Relaxed surfaces of SrZn12 (I4/mmm)

Miller indices refer to the conventional cell with roughly a = 8.9 Å, c = 5.2 Å. A slab's termination, or an adsorbate's site, needn't be the most stable one. Unless it was free, the lattice is the bulk crystal's, which may come from another functional.

A (101) slab (3 Sr and 36 Zn atoms), relaxed in r2SCAN with the first 15 atoms held:
39
Lattice="6.8429 0 0 0.9598 6.7753 0 0 0 28.3623" pbc="T T F"
Zn 5.488 4.765 11.761
Zn 2.101 1.824 12.151
Zn 4.528 0.727 12.786
Zn 6.363 2.554 12.786
Zn 1.355 4.381 12.786
Zn 3.421 5.942 12.786
Zn 3.782 3.284 13.422
Zn 0.395 0.343 13.812
Zn 2.822 0.753 15.012
Zn 5.403 1.721 15.012
Zn 1.141 2.689 15.012
Zn 2.462 5.108 15.012
Sr 5.883 5.108 15.012
Zn 3.568 3.098 16.212
Zn 0.182 0.158 16.601
Zn 5.932 5.151 8.231
Zn 3.974 3.451 8.259
Zn 4.486 0.899 8.355
Zn 6.396 2.599 8.391
Zn 1.519 4.316 8.355
Zn 3.471 5.968 8.391
Zn 2.091 1.816 8.87
Sr 7.777 6.753 10.437
Zn 3.372 0.1 10.593
Zn 0.572 3.325 10.593
Zn 4.697 2.396 10.719
Zn 3.031 4.314 10.719
Zn 4.406 0.829 17.197
Zn 1.439 4.246 17.197
Zn 6.146 2.776 17.277
Zn 3.61 5.695 17.277
Zn 1.931 1.677 17.582
Zn 6.135 5.327 18.335
Zn 5.979 0.956 19.244
Zn 1.785 5.786 19.244
Zn 3.449 0.035 19.521
Zn 0.519 3.41 19.521
Sr 3.898 3.384 19.772
Zn 1.434 1.246 20.19

A (101) slab (6 Sr and 72 Zn atoms), relaxed in r2SCAN with the first 28 atoms held:
78
Lattice="6.8429 0 0 -1.9195 13.5505 0 0 0 28.7517" pbc="T T F"
Zn 4.528 2.01 12.151
Zn 3.568 8.785 12.151
Zn 1.141 4.951 12.54
Zn 0.182 11.726 12.54
Zn 2.462 0.833 13.176
Zn 0.395 2.394 13.176
Zn 5.403 4.221 13.176
Zn 3.568 6.048 13.176
Zn 1.502 7.609 13.176
Zn -0.564 9.169 13.176
Zn 4.444 10.996 13.176
Zn 2.608 12.823 13.176
Zn 2.822 3.491 13.812
Zn 1.863 10.266 13.812
Zn -0.564 6.432 14.201
Zn -1.524 13.207 14.201
Zn 1.502 1.667 15.401
Sr 4.923 1.667 15.401
Zn 0.182 4.086 15.401
Zn 4.444 5.054 15.401
Zn 1.863 6.022 15.401
Zn 0.542 8.442 15.401
Sr 3.964 8.442 15.401
Zn -0.778 10.862 15.401
Zn 3.484 11.83 15.401
Zn 0.903 12.798 15.401
Zn 2.608 3.677 16.601
Zn 1.649 10.452 16.601
Zn -0.927 6.748 7.996
Zn 3.961 8.451 8.532
Zn 2.951 3.385 8.616
Zn 1.014 5.067 8.595
Zn 4.932 1.684 8.665
Zn 5.409 4.22 8.715
Zn 3.467 5.914 8.705
Zn 1.511 7.597 8.711
Zn -0.429 9.276 8.715
Zn 2.04 10.13 8.661
Zn 2.464 0.848 8.795
Zn 0.532 2.517 8.763
Zn 4.457 11.003 8.777
Zn 2.558 12.699 8.76
Zn 0.133 11.777 9.161
Sr 6.813 0.029 10.846
Sr 5.87 6.79 10.946
Zn -0.404 3.462 10.962
Zn 3.774 4.387 11.049
Zn 2.421 6.682 10.951
Zn -1.352 10.222 10.972
Zn 1.439 13.458 10.985
Zn 2.065 2.487 11.107
Zn 1.102 9.21 11.055
Zn 2.749 11.16 11.112
Zn -1.743 13.393 16.968
Zn -0.85 6.698 17.084
Zn 2.707 1.121 17.605
Zn 0.489 2.533 17.59
Zn 3.42 5.945 17.583
Zn -0.468 9.356 17.591
Zn 4.201 10.736 17.612
Zn 2.452 12.698 17.601
Zn 5.182 4.01 17.666
Zn 1.656 7.855 17.686
Zn 0.945 5.109 17.933
Zn -0.051 11.939 18.292
Zn 4.196 8.232 18.704
Zn 5.297 1.348 18.824
Zn 0.966 0.817 19.537
Zn 4.245 12.483 19.548
Zn 4.985 5.85 19.65
Zn -0.18 7.851 19.723
Zn 1.45 13.52 19.846
Zn -0.446 3.388 19.88
Zn 2.485 6.769 19.924
Zn -1.394 10.224 19.872
Sr 2.935 3.375 20.142
Sr 1.996 10.194 20.169
Zn 0.462 5.557 20.54

A (100) slab (3 Sr and 36 Zn atoms), relaxed in r2SCAN with the first 13 atoms held:
39
Lattice="5.1254 0 0 0 8.9731 0 0 0 27.5776" pbc="T T F"
Zn 2.563 1.282 12.187
Zn 0 2.42 12.187
Sr 2.563 4.487 12.187
Zn 0 6.554 12.187
Zn 2.563 7.691 12.187
Zn 0 0 13.468
Zn 0 4.487 14.254
Zn 1.281 2.243 14.43
Zn 3.844 2.243 14.43
Zn 1.281 6.73 14.43
Zn 3.844 6.73 14.43
Zn 2.563 0 14.606
Zn 2.563 4.487 15.391
Sr 0 0 7.382
Zn 2.563 2.224 7.613
Zn 2.563 6.749 7.613
Zn 0 3.193 7.741
Zn 0 5.78 7.741
Zn 2.563 4.487 8.92
Zn 2.563 0 9.596
Zn 1.29 2.221 9.954
Zn 3.836 2.221 9.954
Zn 1.29 6.752 9.954
Zn 3.836 6.752 9.954
Zn 0 4.487 10.202
Zn 0 0 10.807
Sr 0 0 16.672
Zn 2.563 2.062 16.674
Zn 0 3.192 16.652
Zn 0 5.781 16.652
Zn 2.563 6.911 16.674
Zn 1.278 2.252 18.942
Zn 3.848 2.252 18.942
Zn 1.278 6.721 18.942
Zn 3.848 6.721 18.942
Zn 2.563 0 18.963
Zn 0 4.487 19.01
Zn 2.563 4.487 19.271
Zn 0 0 19.624

A (110) slab (4 Sr and 48 Zn atoms), relaxed in r2SCAN with the first 22 atoms held:
52
Lattice="5.1254 0 0 0 12.6898 0 0 0 26.6282" pbc="T T F"
Zn 2.563 1.462 11.122
Zn 0 4.883 11.122
Zn 0 7.807 11.122
Zn 2.563 11.228 11.122
Sr 0 0 12.583
Zn 1.281 3.172 12.583
Zn 3.844 3.172 12.583
Sr 2.563 6.345 12.583
Zn 1.281 9.517 12.583
Zn 3.844 9.517 12.583
Zn 2.563 1.462 14.045
Zn 0 4.883 14.045
Zn 0 7.807 14.045
Zn 2.563 11.228 14.045
Zn 0 2.266 14.849
Zn 2.563 4.079 14.849
Zn 2.563 8.611 14.849
Zn 0 10.424 14.849
Zn 1.281 0 15.756
Zn 3.844 0 15.756
Zn 1.281 6.345 15.756
Zn 3.844 6.345 15.756
Zn 0.646 2.029 7.941
Zn 1.917 4.316 7.941
Zn 1.917 8.374 7.941
Zn 0.646 10.66 7.941
Zn 3.153 2.12 8.383
Zn 4.535 4.225 8.383
Zn 4.535 8.465 8.383
Zn 3.153 10.57 8.383
Zn 1.837 0 8.933
Zn 0.725 6.345 8.933
Zn 4.43 0 9.11
Zn 3.258 6.345 9.11
Zn 5.074 2.311 10.426
Zn 2.615 4.033 10.426
Zn 2.615 8.656 10.426
Zn 5.074 10.378 10.426
Zn 2.554 2.228 16.684
Zn 0.008 4.117 16.684
Zn 0.008 8.573 16.684
Zn 2.554 10.462 16.684
Zn 5.121 1.427 17.501
Zn 2.567 4.918 17.501
Zn 2.567 7.772 17.501
Zn 5.121 11.263 17.501
Zn 1.281 3.172 18.888
Zn 3.844 3.172 18.88
Zn 1.281 9.517 18.888
Zn 3.844 9.517 18.88
Sr 2.564 0 19.107
Sr 5.124 6.345 19.107

A (112) slab (5 Sr and 60 Zn atoms), relaxed in r2SCAN with the first 24 atoms held:
65
Lattice="6.8429 0 0 0 12.6898 0 0 0 27.2811" pbc="T T F"
Zn 4.742 2.266 11.604
Zn 4.742 10.424 11.604
Zn 5.488 4.883 11.905
Zn 5.488 7.807 11.905
Sr 0 0 12.452
Zn 3.421 0 12.452
Zn 3.421 6.345 12.452
Zn 1.355 4.883 13
Zn 1.355 7.807 13
Zn 2.101 2.266 13.301
Zn 2.101 10.424 13.301
Zn 6.363 3.172 13.641
Zn 6.363 9.517 13.641
Zn 3.782 4.079 13.98
Zn 3.782 8.611 13.98
Zn 4.528 1.462 14.281
Zn 4.528 11.228 14.281
Zn 2.462 0 14.829
Zn 2.462 6.345 14.829
Sr 5.883 6.345 14.829
Zn 0.395 1.462 15.376
Zn 0.395 11.228 15.376
Zn 1.141 4.079 15.677
Zn 1.141 8.611 15.677
Sr 1.89 0 7.439
Zn 5.162 0 7.694
Zn 3.451 4.654 8.58
Zn 3.451 8.035 8.58
Zn 3.995 2.175 8.708
Zn 3.995 10.514 8.708
Zn 1.479 3.177 8.846
Zn 1.479 9.513 8.846
Zn 6.553 1.391 9.401
Zn 5.753 3.926 9.363
Zn 5.753 8.764 9.363
Zn 6.553 11.298 9.401
Sr 1.013 6.345 9.895
Zn 4.625 6.345 9.927
Zn 4.443 0 10.183
Zn 2.246 1.355 10.547
Zn 2.246 11.335 10.547
Zn 2.977 4.021 11.183
Zn 2.977 8.669 11.183
Zn 0.492 3.131 11.275
Zn 0.492 9.558 11.275
Zn 5.383 3.203 16.011
Zn 5.383 9.487 16.011
Zn 2.886 2.293 16.166
Zn 2.886 10.397 16.166
Zn 3.673 5.046 16.836
Zn 3.673 7.644 16.836
Zn 1.54 0 17.118
Zn 1.399 6.345 17.269
Sr 4.872 0 17.429
Zn 6.204 4.892 17.828
Zn 6.204 7.798 17.828
Zn 1.825 4.028 18.306
Zn 1.825 8.662 18.306
Zn 4.309 3.112 18.425
Zn 4.309 9.578 18.425
Zn 6.694 2.448 18.815
Zn 6.694 10.242 18.815
Zn 2.318 1.632 18.878
Zn 2.318 11.058 18.878
Zn 0.448 0 19.435
